Relaxed point defects in TiSiTe4 (Cmc21)

Each is one defect in a periodic cell, named by the atoms that it adds and removes. Nearby atoms may have rearranged, and its site needn't be the most stable one. Unless it was free, the lattice is the bulk crystal's, which may come from another functional.

Ti in place of one Te atom (Si8Te31Ti9, charge -4, atomic moments summing to 1.8 μB), relaxed in r2SCAN+rVV10:
48
Lattice="5.8156 7.9415 0 3.8771 0 10.746 9.6927 -7.9415 0" pbc="T T T"
Te 7.742 -5.896 0.159
Te 1.932 1.947 0.23
Te 5.835 1.979 0.303
Te 9.74 2.04 0.317
Si 9.696 -4.204 0.539
Si 5.866 -4.126 0.521
Te 8.008 -1.72 0.576
Te 11.763 -1.684 0.605
Si 3.884 3.663 0.683
Te 5.836 6.183 0.674
Si 7.788 3.713 0.798
Te 3.877 -1.304 1.259
Ti 6.229 -2.482 2.481
Ti 9.758 -2.546 2.553
Ti 13.599 -2.489 2.633
Ti 7.644 5.51 2.724
Te 11.507 -0.373 2.98
Te 15.5 -0.286 2.99
Te 11.685 -4.438 3.405
Te 6.724 -0.05 3.394
Te 5.86 3.571 3.413
Te 7.845 -4.449 3.541
Te 9.877 3.943 3.604
Ti 4.289 -1.121 4.001
Te 9.628 -1.968 5.495
Te 13.532 -2.06 5.563
Te 7.808 6.089 5.611
Te 3.934 1.741 5.808
Si 11.585 -3.747 5.917
Si 5.561 3.901 5.933
Si 7.694 -3.648 6.043
Te 15.439 1.608 5.993
Te 7.841 1.908 6.021
Te 11.573 1.714 6.087
Te 5.75 -1.882 6.234
Si 9.595 4.257 6.21
Ti 11.714 -5.555 7.913
Ti 5.859 2.265 8.016
Ti 13.538 2.5 8.05
Ti 9.631 2.391 8.123
Te 11.668 0.33 8.443
Te 15.498 0.406 8.423
Te 7.788 0.295 8.672
Te 3.865 0.378 8.698
Te 9.715 -3.555 8.753
Te 13.643 -3.642 8.751
Te 7.722 4.347 8.896
Te 11.62 4.311 9.03

Ti in place of one Te atom (Si8Te31Ti9, charge +3, atomic moments summing to 0.8 μB), loosely relaxed in r2SCAN+rVV10:
48
Lattice="5.8156 7.9415 0 3.8771 0 10.746 9.6927 -7.9415 0" pbc="T T T"
Te 7.716 -5.902 0.234
Te 1.926 1.979 0.236
Te 5.824 2.054 0.22
Te 9.686 2.08 0.272
Si 5.82 -4.158 0.595
Si 9.698 -4.232 0.615
Te 11.651 -1.677 0.646
Te 7.847 -1.639 0.629
Si 7.748 3.774 0.639
Te 5.777 6.289 0.648
Si 3.848 3.719 0.657
Te 3.897 -1.159 1.546
Ti 9.761 -2.484 2.635
Ti 13.529 -2.478 2.65
Ti 6.128 -2.516 2.663
Ti 7.492 5.402 2.685
Te 11.651 -0.376 3.027
Te 15.502 -0.359 3.048
Te 7.818 -0.349 3.028
Te 7.843 -4.507 3.468
Te 11.662 -4.46 3.463
Te 5.787 3.393 3.477
Te 9.732 3.76 3.576
Ti 3.866 -1.525 4.182
Te 9.744 -2.009 5.58
Te 13.532 -2.042 5.603
Te 5.987 -1.849 5.76
Te 7.578 6.048 5.765
Te 3.838 1.529 5.944
Si 7.89 -3.781 5.966
Si 11.621 -3.773 5.992
Te 15.457 1.619 6.035
Te 11.607 1.722 6.049
Si 5.663 4.09 5.962
Te 7.795 1.669 6.07
Si 9.702 4.345 6.151
Ti 11.592 -5.486 8.004
Ti 5.819 2.44 8.015
Ti 13.541 2.53 8.042
Ti 9.718 2.562 8.058
Te 3.879 0.41 8.429
Te 11.619 0.44 8.428
Te 7.797 0.43 8.48
Te 15.462 0.426 8.466
Te 13.568 -3.583 8.83
Te 9.694 -3.497 8.823
Te 7.715 4.403 8.882
Te 11.66 4.494 8.895

Ti in place of one Te atom (Si8Te31Ti9, charge +1, atomic moments summing to 0.8 μB), loosely relaxed in r2SCAN+rVV10:
48
Lattice="5.8156 7.9415 0 3.8771 0 10.746 9.6927 -7.9415 0" pbc="T T T"
Te 7.712 -5.898 0.232
Te 5.841 2.038 0.236
Te 1.93 1.97 0.263
Te 9.684 2.077 0.28
Si 5.813 -4.15 0.614
Si 9.705 -4.244 0.632
Te 7.854 -1.619 0.615
Te 5.793 6.317 0.625
Te 11.669 -1.68 0.65
Si 3.872 3.693 0.675
Si 7.751 3.781 0.675
Te 3.891 -1.23 1.422
Ti 9.738 -2.485 2.628
Ti 13.565 -2.488 2.643
Ti 6.065 -2.511 2.664
Ti 7.544 5.409 2.703
Te 7.774 -0.353 3.023
Te 11.649 -0.391 3.036
Te 15.54 -0.361 3.04
Te 7.852 -4.488 3.471
Te 11.665 -4.44 3.457
Te 5.785 3.405 3.481
Te 9.739 3.733 3.596
Ti 3.846 -1.459 4.128
Te 13.532 -2.058 5.608
Te 9.724 -2.023 5.585
Te 5.984 -1.842 5.755
Te 7.566 6.035 5.793
Te 3.844 1.545 5.94
Si 7.833 -3.777 5.979
Si 11.612 -3.772 5.993
Te 15.443 1.625 6.035
Te 11.585 1.756 6.036
Si 5.684 4.084 5.973
Te 7.804 1.698 6.069
Si 9.704 4.392 6.13
Ti 11.59 -5.493 8.001
Ti 5.819 2.431 8.021
Ti 13.545 2.527 8.043
Ti 9.721 2.579 8.056
Te 3.88 0.381 8.417
Te 11.635 0.435 8.401
Te 7.8 0.433 8.466
Te 15.468 0.421 8.464
Te 13.565 -3.603 8.843
Te 9.696 -3.501 8.833
Te 7.712 4.388 8.914
Te 11.667 4.477 8.919

Ti in place of one Te atom (Si8Te31Ti9, charge -1, atomic moments summing to 0.9 μB), relaxed in r2SCAN+rVV10:
48
Lattice="5.8156 7.9415 0 3.8771 0 10.746 9.6927 -7.9415 0" pbc="T T T"
Te 7.717 -5.917 0.236
Te 1.922 1.99 0.212
Te 5.87 2.098 0.215
Te 9.702 2.086 0.291
Si 9.69 -4.23 0.615
Si 5.837 -4.145 0.636
Te 11.634 -1.786 0.624
Te 7.815 -1.556 0.551
Si 3.863 3.716 0.623
Te 5.747 6.318 0.602
Si 7.774 3.829 0.66
Te 3.858 -1.037 1.814
Ti 9.754 -2.484 2.606
Ti 13.493 -2.498 2.62
Ti 6.083 -2.449 2.68
Ti 7.423 5.464 2.72
Te 11.636 -0.368 2.964
Te 7.817 -0.33 2.98
Te 15.416 -0.372 3.053
Te 7.819 -4.455 3.415
Te 11.628 -4.463 3.427
Te 5.774 3.408 3.5
Te 9.705 3.672 3.538
Ti 3.817 -1.696 4.456
Te 13.477 -2.062 5.589
Te 9.755 -2.048 5.567
Te 6.144 -1.837 5.67
Te 7.347 6.197 5.755
Te 9.661 -6.103 5.945
Te 3.838 1.484 5.921
Si 8.006 -3.928 5.957
Si 11.56 -3.857 5.967
Te 11.604 1.771 6.035
Si 5.674 4.145 5.983
Te 7.856 1.724 6.06
Si 9.826 4.338 6.125
Ti 11.528 -5.572 8.001
Ti 5.804 2.435 7.99
Ti 13.659 2.415 8.049
Ti 9.777 2.582 8.042
Te 3.886 0.363 8.401
Te 7.795 0.435 8.45
Te 11.67 0.393 8.408
Te 15.494 0.411 8.729
Te 13.546 -3.632 8.807
Te 7.73 4.407 8.846
Te 9.715 -3.496 8.855
Te 11.728 4.46 8.874

Ti in place of one Te atom (Si8Te31Ti9, charge -3, atomic moments summing to 2.4 μB), relaxed in r2SCAN+rVV10:
48
Lattice="5.8156 7.9415 0 3.8771 0 10.746 9.6927 -7.9415 0" pbc="T T T"
Te 7.743 -5.912 0.164
Te 1.931 1.96 0.228
Te 5.842 1.993 0.3
Te 9.735 2.034 0.317
Si 9.683 -4.202 0.541
Si 5.866 -4.142 0.52
Te 8.015 -1.726 0.586
Te 11.777 -1.685 0.619
Si 3.884 3.665 0.681
Te 5.837 6.178 0.691
Si 7.798 3.72 0.793
Te 3.865 -1.309 1.229
Ti 6.233 -2.501 2.482
Ti 9.764 -2.553 2.559
Ti 13.606 -2.5 2.646
Ti 7.645 5.504 2.738
Te 11.506 -0.366 2.981
Te 15.501 -0.29 2.998
Te 11.692 -4.448 3.403
Te 6.746 -0.05 3.352
Te 5.879 3.55 3.433
Te 7.854 -4.462 3.53
Te 9.874 3.926 3.621
Ti 4.3 -1.092 3.968
Te 9.631 -1.982 5.491
Te 13.527 -2.064 5.576
Te 7.84 6.132 5.602
Te 3.904 1.737 5.798
Si 11.574 -3.76 5.917
Si 5.473 3.888 5.936
Si 7.714 -3.668 6.032
Te 15.437 1.599 6.001
Te 7.835 1.714 6.135
Te 11.561 1.721 6.093
Te 5.771 -1.873 6.201
Si 9.651 4.342 6.227
Ti 11.701 -5.566 7.918
Ti 5.785 2.301 8.02
Ti 9.682 2.47 8.132
Ti 13.545 2.493 8.05
Te 15.493 0.399 8.432
Te 7.793 0.334 8.516
Te 11.661 0.355 8.462
Te 3.858 0.377 8.699
Te 9.713 -3.556 8.758
Te 13.62 -3.621 8.763
Te 7.698 4.342 8.889
Te 11.646 4.354 9.037

Ti in place of one Te atom (Si8Te31Ti9, charge -5, atomic moments summing to 0.8 μB), loosely relaxed in r2SCAN+rVV10:
48
Lattice="5.8156 7.9415 0 3.8771 0 10.746 9.6927 -7.9415 0" pbc="T T T"
Te 7.735 -5.902 0.156
Te 1.916 1.975 0.228
Te 5.826 1.994 0.315
Te 9.731 2.014 0.314
Si 9.664 -4.178 0.531
Si 5.845 -4.147 0.511
Te 7.968 -1.745 0.477
Te 11.745 -1.66 0.58
Si 3.873 3.684 0.688
Te 5.836 6.184 0.688
Si 7.796 3.707 0.822
Te 3.88 -1.233 1.313
Ti 6.19 -2.472 2.425
Ti 9.725 -2.496 2.55
Ti 13.583 -2.482 2.635
Ti 7.668 5.522 2.74
Te 11.532 -0.362 2.976
Te 15.498 -0.282 2.997
Te 11.661 -4.422 3.398
Te 6.839 -0.095 3.399
Te 5.871 3.582 3.415
Te 7.818 -4.418 3.533
Te 9.889 3.962 3.596
Ti 4.417 -1.129 4.019
Te 9.625 -1.975 5.516
Te 13.525 -2.074 5.562
Te 7.839 6.12 5.583
Te 3.945 1.739 5.794
Si 11.572 -3.76 5.915
Si 5.552 3.875 5.937
Si 7.674 -3.658 6.048
Te 15.432 1.6 5.973
Te 7.849 1.955 6.002
Te 11.563 1.737 6.092
Si 9.582 4.248 6.213
Te 5.757 -1.884 6.303
Ti 11.712 -5.576 7.903
Ti 5.877 2.238 8.013
Ti 13.529 2.478 8.045
Ti 9.626 2.375 8.141
Te 11.656 0.311 8.446
Te 15.496 0.383 8.41
Te 13.66 -3.666 8.732
Te 9.703 -3.585 8.738
Te 7.797 0.275 8.744
Te 3.864 0.37 8.7
Te 7.717 4.352 8.901
Te 11.624 4.286 9.05

Si in place of one Te atom (Si9Te31Ti8, charge +2), relaxed in r2SCAN+rVV10:
48
Lattice="5.8156 7.9415 0 3.8771 0 10.746 9.6927 -7.9415 0" pbc="T T T"
Te 7.757 -5.886 0.292
Te 5.79 2.049 0.307
Te 9.698 2.046 0.301
Te 1.913 2.065 0.295
Si 9.681 -4.163 0.646
Si 5.817 -4.16 0.683
Te 3.88 -1.644 0.724
Te 7.713 -1.554 0.686
Te 11.736 -1.541 0.692
Si 7.758 3.743 0.726
Si 3.874 3.779 0.709
Te 5.868 6.299 0.726
Ti 9.7 -2.359 2.558
Ti 5.835 -2.436 2.717
Ti 13.572 -2.424 2.714
Ti 7.773 5.485 2.725
Te 3.904 -0.359 3.112
Te 15.52 -0.362 3.117
Te 7.782 -0.386 3.154
Te 11.615 -0.373 3.159
Te 7.843 -4.383 3.521
Te 11.611 -4.361 3.515
Te 5.809 3.543 3.549
Te 9.765 3.528 3.555
Si 9.706 -2.742 5.04
Te 5.886 -2 5.672
Te 13.513 -1.999 5.662
Te 7.762 5.949 5.664
Si 7.746 -3.77 6.137
Si 11.643 -3.771 6.135
Te 3.861 1.635 6.104
Te 11.591 1.644 6.121
Te 15.482 1.615 6.095
Te 7.742 1.654 6.085
Si 5.814 4.208 6.075
Si 9.688 4.2 6.084
Ti 11.626 -5.509 8.076
Ti 13.555 2.429 8.086
Ti 5.811 2.472 8.066
Ti 9.669 2.48 8.092
Te 15.497 0.339 8.48
Te 3.88 0.38 8.513
Te 7.756 0.396 8.49
Te 11.611 0.383 8.522
Te 9.676 -3.512 8.875
Te 13.556 -3.531 8.88
Te 7.739 4.44 8.919
Te 11.638 4.407 8.942

Si in place of one Te atom (Si9Te31Ti8, charge -2), loosely relaxed in r2SCAN+rVV10:
48
Lattice="5.8156 7.9415 0 3.8771 0 10.746 9.6927 -7.9415 0" pbc="T T T"
Te 7.734 -5.866 0.22
Te 1.91 2.03 0.263
Te 5.783 1.997 0.336
Te 9.699 2.024 0.311
Si 9.637 -4.156 0.605
Si 5.87 -4.09 0.65
Te 7.741 -1.78 0.626
Te 3.915 -1.652 0.709
Te 11.73 -1.572 0.656
Si 3.858 3.712 0.72
Si 7.767 3.687 0.728
Te 5.88 6.283 0.694
Ti 9.696 -2.434 2.544
Ti 13.584 -2.45 2.676
Ti 5.952 -2.402 2.728
Ti 7.796 5.465 2.702
Te 3.95 -0.371 3.102
Te 11.64 -0.403 3.114
Te 15.539 -0.379 3.087
Te 7.806 -4.449 3.511
Te 11.667 -4.338 3.491
Te 5.863 3.564 3.545
Te 9.774 3.589 3.545
Te 7.931 -0.587 3.644
Si 9.583 -2.614 5.092
Te 5.823 -2.006 5.735
Te 13.531 -1.96 5.652
Te 7.729 5.958 5.691
Te 3.813 1.686 6.046
Te 15.439 1.685 6.038
Si 7.749 -3.709 6.104
Si 11.53 -3.599 6.082
Te 11.532 1.611 6.105
Te 7.74 1.828 6.088
Si 5.775 4.256 6.076
Si 9.665 4.251 6.091
Ti 11.607 -5.428 8.009
Ti 5.804 2.491 8.032
Ti 13.499 2.445 8.053
Ti 9.621 2.494 8.094
Te 3.854 0.407 8.438
Te 15.479 0.392 8.425
Te 7.7 0.441 8.48
Te 11.575 0.356 8.517
Te 9.623 -3.522 8.821
Te 13.559 -3.534 8.841
Te 7.722 4.418 8.95
Te 11.601 4.38 8.958

Si in place of one Te atom (Si9Te31Ti8, charge -4), relaxed in r2SCAN+rVV10:
48
Lattice="5.8156 7.9415 0 3.8771 0 10.746 9.6927 -7.9415 0" pbc="T T T"
Te 7.729 -5.923 0.234
Te 1.929 1.983 0.306
Te 5.817 2.016 0.334
Te 9.706 2.048 0.264
Si 5.768 -4.114 0.641
Te 3.896 -1.839 0.605
Si 9.684 -4.267 0.688
Te 11.737 -1.667 0.715
Te 7.77 -1.577 0.693
Si 3.886 3.703 0.728
Si 7.802 3.784 0.708
Te 5.898 6.285 0.684
Ti 9.734 -2.525 2.605
Ti 13.623 -2.465 2.686
Ti 5.734 -2.382 2.669
Ti 7.811 5.565 2.686
Te 15.483 -0.385 3.145
Te 7.797 -0.494 3.21
Te 11.595 -0.465 3.166
Te 3.854 -0.418 3.389
Te 11.724 -4.356 3.497
Te 7.679 -4.345 3.481
Te 9.722 3.548 3.564
Te 5.889 3.582 3.551
Si 9.693 -2.932 5.137
Te 5.78 -1.95 5.702
Te 13.621 -1.939 5.664
Te 7.757 5.995 5.709
Te 9.721 -5.86 5.985
Si 7.72 -3.662 6.122
Te 11.624 1.629 6.098
Te 7.739 1.657 6.085
Te 3.915 1.844 6.074
Si 5.808 4.263 6.079
Si 9.681 4.267 6.085
Si 11.645 -3.664 6.158
Ti 11.616 -5.52 8.023
Ti 13.607 2.423 8.019
Ti 5.756 2.481 8.073
Ti 9.687 2.478 8.079
Te 11.57 0.329 8.475
Te 3.838 0.4 8.496
Te 7.723 0.395 8.5
Te 15.467 0.396 8.556
Te 9.702 -3.511 8.84
Te 13.56 -3.547 8.936
Te 7.738 4.384 8.945
Te 11.611 4.35 8.911

Si in place of one Te atom (Si9Te31Ti8, charge -1, atomic moments summing to 0.7 μB), loosely relaxed in r2SCAN+rVV10:
48
Lattice="5.8156 7.9415 0 3.8771 0 10.746 9.6927 -7.9415 0" pbc="T T T"
Te 1.925 2.029 0.248
Te 7.752 -5.873 0.282
Te 5.796 2.002 0.316
Te 9.711 2.049 0.31
Si 9.69 -4.172 0.626
Si 5.85 -4.129 0.684
Te 3.91 -1.659 0.7
Te 7.772 -1.659 0.682
Te 11.752 -1.563 0.652
Si 3.879 3.721 0.696
Si 7.762 3.703 0.734
Te 5.889 6.3 0.697
Ti 9.749 -2.413 2.561
Ti 13.594 -2.46 2.667
Ti 5.886 -2.404 2.716
Ti 7.781 5.47 2.701
Te 3.923 -0.374 3.09
Te 11.642 -0.403 3.119
Te 15.525 -0.385 3.105
Te 7.846 -0.483 3.338
Te 11.701 -4.381 3.431
Te 5.865 3.544 3.53
Te 7.906 -4.359 3.607
Te 9.796 3.578 3.557
Si 9.567 -2.683 5.12
Te 13.457 -2.024 5.643
Te 5.762 -1.946 5.721
Te 7.693 5.952 5.679
Si 11.483 -3.771 6.038
Te 7.745 1.746 6.034
Te 3.798 1.629 6.065
Te 11.58 1.678 6.115
Te 15.404 1.705 6.084
Si 5.746 4.228 6.051
Si 9.634 4.254 6.087
Si 7.705 -3.557 6.238
Ti 11.618 -5.488 8.048
Ti 5.802 2.472 8.022
Ti 9.643 2.493 8.073
Ti 13.523 2.494 8.084
Te 15.497 0.37 8.446
Te 3.877 0.374 8.472
Te 7.726 0.427 8.458
Te 11.596 0.376 8.488
Te 9.67 -3.513 8.866
Te 13.547 -3.55 8.854
Te 7.716 4.405 8.923
Te 11.588 4.399 8.968

Te in place of one Ti atom (Si8Te33Ti7, charge -2), loosely relaxed in r2SCAN+rVV10:
48
Lattice="5.8156 7.9415 0 3.8771 0 10.746 9.6927 -7.9415 0" pbc="T T T"
Te 7.679 -5.955 0.288
Te 1.983 1.982 0.307
Te 5.781 2.04 0.298
Te 9.676 2.014 0.306
Si 9.671 -4.42 0.476
Te 7.541 -1.477 0.54
Te 11.935 -1.518 0.552
Si 5.769 -4.146 0.717
Te 3.84 -1.62 0.715
Si 7.76 3.712 0.742
Si 3.897 3.783 0.729
Te 5.941 6.199 0.733
Te 9.809 -2.973 2.603
Ti 5.718 -2.365 2.69
Ti 13.71 -2.408 2.704
Ti 7.771 5.467 2.734
Te 7.53 -0.308 2.993
Te 11.777 -0.364 3.054
Te 15.558 -0.335 3.073
Te 3.782 -0.389 3.174
Te 5.904 3.558 3.541
Te 7.561 -4.42 3.585
Te 9.74 3.545 3.583
Te 12.077 -4.649 3.756
Te 13.582 -1.958 5.726
Te 5.785 -1.937 5.723
Te 7.727 5.961 5.722
Te 9.704 -1.962 5.804
Te 3.808 1.746 5.983
Si 11.61 -3.677 6.125
Si 7.747 -3.644 6.112
Te 7.703 1.682 6.05
Te 11.609 1.695 6.089
Te 15.448 1.707 6.066
Si 5.772 4.217 6.076
Si 9.679 4.268 6.101
Ti 11.664 -5.51 8.043
Ti 5.763 2.435 8.041
Ti 9.674 2.496 8.073
Ti 13.53 2.48 8.087
Te 7.762 0.409 8.443
Te 11.577 0.37 8.506
Te 15.511 0.371 8.453
Te 3.898 0.452 8.698
Te 9.672 -3.575 8.937
Te 13.568 -3.498 8.891
Te 7.716 4.377 8.933
Te 11.601 4.397 8.954

Te in place of one Ti atom (Si8Te33Ti7, charge -4), loosely relaxed in r2SCAN+rVV10:
48
Lattice="5.8156 7.9415 0 3.8771 0 10.746 9.6927 -7.9415 0" pbc="T T T"
Te 7.692 -6.013 0.284
Te 2.008 1.985 0.291
Te 5.77 2.042 0.282
Te 9.664 1.962 0.333
Si 9.661 -4.476 0.432
Te 11.958 -1.421 0.509
Te 3.86 -1.675 0.735
Te 7.505 -1.641 0.729
Si 7.761 3.7 0.732
Si 3.89 3.83 0.694
Te 5.962 6.214 0.701
Si 5.761 -4.225 0.79
Te 9.647 -3.018 2.443
Ti 13.701 -2.348 2.661
Ti 7.765 5.464 2.71
Ti 5.718 -2.44 2.753
Te 11.8 -0.325 3.024
Te 7.565 -0.296 3.116
Te 15.596 -0.33 3.056
Te 3.812 -0.417 3.213
Te 5.832 3.6 3.507
Te 11.883 -4.463 3.615
Te 9.636 3.532 3.568
Te 7.391 -4.634 3.807
Te 5.803 -1.975 5.743
Te 13.57 -1.916 5.694
Te 7.744 5.938 5.682
Te 9.702 -1.935 5.877
Te 3.874 1.923 5.942
Te 7.745 1.671 6.042
Te 11.737 1.772 5.985
Si 5.728 4.217 6.042
Si 11.62 -3.643 6.102
Te 15.517 1.746 6.05
Si 9.71 4.235 6.084
Si 7.792 -3.659 6.175
Ti 11.707 -5.483 8.039
Ti 5.749 2.438 8.021
Ti 9.745 2.467 8.046
Ti 13.548 2.431 8.085
Te 7.734 0.412 8.44
Te 15.551 0.387 8.444
Te 11.589 0.448 8.647
Te 3.864 0.46 8.685
Te 13.576 -3.448 8.879
Te 7.737 4.366 8.886
Te 11.638 4.397 8.95
Te 9.704 -3.595 9.012

Te in place of one Ti atom (Si8Te33Ti7, charge -6), loosely relaxed in r2SCAN+rVV10:
48
Lattice="5.8156 7.9415 0 3.8771 0 10.746 9.6927 -7.9415 0" pbc="T T T"
Te 7.678 -6.009 0.307
Te 2.015 1.922 0.307
Te 5.781 2.001 0.275
Te 9.654 1.97 0.298
Si 9.691 -4.544 0.451
Te 11.995 -1.43 0.475
Te 3.791 -1.876 0.635
Te 5.917 6 0.58
Te 7.42 -1.624 0.725
Si 3.985 3.843 0.668
Si 7.724 3.774 0.675
Si 5.673 -4.18 0.76
Te 9.674 -3.026 2.433
Ti 13.786 -2.297 2.648
Ti 5.626 -2.41 2.74
Ti 7.723 5.545 2.676
Te 11.826 -0.321 2.987
Te 7.588 -0.331 3.132
Te 3.82 -0.42 3.346
Te 15.609 -0.347 3.327
Te 5.853 3.572 3.527
Te 11.936 -4.42 3.598
Te 9.591 3.53 3.552
Te 7.357 -4.613 3.763
Te 5.78 -1.983 5.717
Te 13.595 -1.905 5.687
Te 7.752 5.944 5.659
Te 9.697 -1.962 5.825
Te 11.732 1.739 5.946
Te 9.718 -6.052 6.044
Te 7.726 1.637 6.039
Te 3.853 1.906 6.004
Si 11.636 -3.638 6.124
Si 5.761 4.237 6.053
Si 9.701 4.216 6.076
Si 7.776 -3.681 6.154
Ti 5.748 2.44 8.033
Ti 9.753 2.422 8.017
Ti 13.563 2.414 8.041
Ti 11.684 -5.463 8.068
Te 7.744 0.382 8.444
Te 15.562 0.396 8.403
Te 11.626 0.403 8.59
Te 3.863 0.458 8.642
Te 13.594 -3.463 8.922
Te 7.74 4.315 8.864
Te 11.656 4.341 8.871
Te 9.722 -3.571 8.99

Te in place of one Si atom (Si7Te33Ti8, charge +2), loosely relaxed in r2SCAN+rVV10:
48
Lattice="5.8156 7.9415 0 3.8771 0 10.746 9.6927 -7.9415 0" pbc="T T T"
Te 7.564 -6.079 0.156
Te 2.091 1.872 0.16
Te 5.833 1.999 0.28
Te 9.652 2.008 0.282
Si 5.753 -4.223 0.698
Te 3.892 -1.675 0.687
Te 7.759 -1.589 0.737
Te 11.699 -1.595 0.732
Si 3.939 3.72 0.679
Si 7.75 3.72 0.709
Te 5.861 6.283 0.678
Te 9.685 -4.299 0.77
Ti 5.819 -2.472 2.707
Ti 13.607 -2.479 2.694
Ti 7.765 5.464 2.69
Ti 9.701 -2.384 2.825
Te 3.902 -0.414 3.097
Te 15.518 -0.405 3.091
Te 7.762 -0.369 3.167
Te 11.656 -0.387 3.174
Te 5.853 3.527 3.523
Te 9.736 3.538 3.543
Te 7.788 -4.365 3.59
Te 11.678 -4.363 3.566
Te 5.792 -1.973 5.69
Te 13.582 -1.994 5.731
Te 7.739 5.947 5.675
Te 9.684 -1.945 5.767
Te 3.834 1.647 6.033
Si 5.825 4.216 6.048
Si 7.73 -3.657 6.124
Si 11.604 -3.678 6.089
Te 7.728 1.651 6.082
Te 11.598 1.686 6.06
Te 15.46 1.683 6.072
Si 9.678 4.248 6.068
Ti 11.583 -5.472 8.027
Ti 5.815 2.451 8.029
Ti 9.681 2.488 8.05
Ti 13.536 2.492 8.059
Te 3.864 0.367 8.414
Te 11.623 0.398 8.443
Te 15.444 0.352 8.432
Te 7.786 0.338 8.458
Te 13.562 -3.568 8.772
Te 9.685 -3.546 8.92
Te 7.729 4.396 8.907
Te 11.607 4.39 8.922

Te in place of one Si atom (Si7Te33Ti8, charge -2), relaxed in r2SCAN+rVV10:
48
Lattice="5.8156 7.9415 0 3.8771 0 10.746 9.6927 -7.9415 0" pbc="T T T"
Te 2.234 1.691 0.06
Te 13.237 1.671 0.077
Te 5.862 2.04 0.29
Te 9.613 2.043 0.288
Si 5.793 -4.277 0.695
Te 3.929 -1.77 0.716
Si 3.903 3.682 0.672
Si 7.745 3.767 0.696
Te 5.828 6.307 0.671
Te 11.626 -1.718 0.808
Te 7.8 -1.553 0.771
Te 9.666 -4.438 0.917
Ti 5.848 -2.458 2.697
Ti 13.544 -2.464 2.705
Ti 7.777 5.487 2.681
Ti 9.697 -2.327 2.798
Te 3.889 -0.39 3.069
Te 15.494 -0.389 3.094
Te 7.711 -0.328 3.224
Te 11.659 -0.316 3.161
Te 5.832 3.57 3.507
Te 9.72 3.58 3.517
Te 11.639 -4.353 3.562
Te 7.758 -4.342 3.574
Te 5.802 -1.954 5.685
Te 7.729 5.956 5.672
Te 9.689 -1.952 5.761
Te 13.569 -1.993 5.76
Te 9.645 -6.092 5.929
Te 7.841 1.901 5.937
Te 3.871 1.616 5.979
Si 5.837 4.201 6.031
Si 9.642 4.231 6.05
Si 7.763 -3.676 6.091
Si 11.577 -3.723 6.087
Te 11.632 1.707 6.062
Ti 11.551 -5.564 7.978
Ti 5.885 2.394 7.956
Ti 9.643 2.484 8.048
Ti 13.616 2.492 8.043
Te 3.86 0.327 8.356
Te 11.62 0.392 8.425
Te 7.705 0.473 8.692
Te 15.515 0.473 8.687
Te 13.563 -3.731 8.896
Te 9.729 -3.543 8.932
Te 7.717 4.42 8.916
Te 11.628 4.391 8.887

Te in place of one Si atom (Si7Te33Ti8, charge -4), loosely relaxed in r2SCAN+rVV10:
48
Lattice="5.8156 7.9415 0 3.8771 0 10.746 9.6927 -7.9415 0" pbc="T T T"
Te 2.213 1.667 0.059
Te 13.289 1.691 0.06
Te 5.857 2.018 0.288
Te 9.629 2.051 0.279
Si 5.798 -4.257 0.7
Te 3.939 -1.799 0.744
Si 3.898 3.662 0.664
Si 7.742 3.758 0.703
Te 5.835 6.227 0.678
Te 11.63 -1.681 0.8
Te 7.779 -1.53 0.789
Te 9.68 -4.399 0.907
Ti 13.582 -2.463 2.677
Ti 5.815 -2.434 2.719
Ti 7.765 5.484 2.685
Ti 9.692 -2.31 2.8
Te 15.505 -0.352 3.043
Te 11.661 -0.281 3.145
Te 3.855 -0.404 3.191
Te 7.697 -0.3 3.245
Te 11.647 -4.32 3.521
Te 5.818 3.581 3.47
Te 9.728 3.571 3.527
Te 7.756 -4.313 3.581
Te 13.572 -2 5.738
Te 5.785 -1.945 5.728
Te 7.709 5.936 5.671
Te 9.708 -1.963 5.766
Te 9.672 -6.103 5.913
Te 3.898 1.855 5.876
Te 7.826 1.883 5.937
Si 5.759 4.137 6.004
Si 11.627 -3.767 6.055
Si 7.769 -3.658 6.102
Te 11.639 1.694 6.065
Si 9.62 4.226 6.059
Ti 11.65 -5.61 7.944
Ti 5.785 2.326 7.937
Ti 13.643 2.488 8.039
Ti 9.629 2.465 8.051
Te 11.631 0.38 8.433
Te 3.824 0.34 8.55
Te 7.672 0.451 8.698
Te 15.544 0.472 8.681
Te 13.587 -3.7 8.88
Te 9.746 -3.565 8.921
Te 7.706 4.377 8.899
Te 11.628 4.363 8.886

Te in place of one Si atom (Si7Te33Ti8, charge -6), loosely relaxed in r2SCAN+rVV10:
48
Lattice="5.8156 7.9415 0 3.8771 0 10.746 9.6927 -7.9415 0" pbc="T T T"
Te 2.203 1.69 0.04
Te 13.294 1.681 0.07
Te 5.859 2.028 0.266
Te 9.631 2.031 0.29
Si 5.808 -4.261 0.698
Te 3.955 -1.786 0.734
Si 3.885 3.693 0.658
Si 7.758 3.757 0.714
Te 5.833 6.214 0.689
Te 11.655 -1.722 0.81
Te 7.801 -1.616 0.812
Te 9.674 -4.37 0.903
Ti 5.859 -2.431 2.716
Ti 13.55 -2.435 2.691
Ti 7.764 5.496 2.686
Ti 9.695 -2.296 2.823
Te 15.491 -0.333 3.045
Te 3.857 -0.383 3.172
Te 7.701 -0.257 3.213
Te 11.624 -0.305 3.278
Te 11.642 -4.332 3.52
Te 5.811 3.603 3.464
Te 9.725 3.603 3.497
Te 7.748 -4.309 3.555
Te 5.792 -1.961 5.722
Te 13.558 -1.998 5.744
Te 7.714 5.931 5.677
Te 9.69 -1.974 5.778
Te 9.66 -6.122 5.913
Te 3.898 1.856 5.858
Te 7.84 1.874 5.919
Te 11.681 1.941 5.952
Si 5.767 4.154 6.002
Si 9.67 4.193 6.037
Si 11.598 -3.773 6.054
Si 7.707 -3.735 6.085
Ti 11.647 -5.618 7.938
Ti 5.79 2.336 7.919
Ti 9.717 2.415 8.019
Ti 13.561 2.407 8.034
Te 3.833 0.335 8.547
Te 11.594 0.417 8.656
Te 15.545 0.448 8.699
Te 7.674 0.453 8.68
Te 13.576 -3.721 8.833
Te 9.729 -3.602 8.911
Te 7.734 4.357 8.882
Te 11.641 4.378 8.908
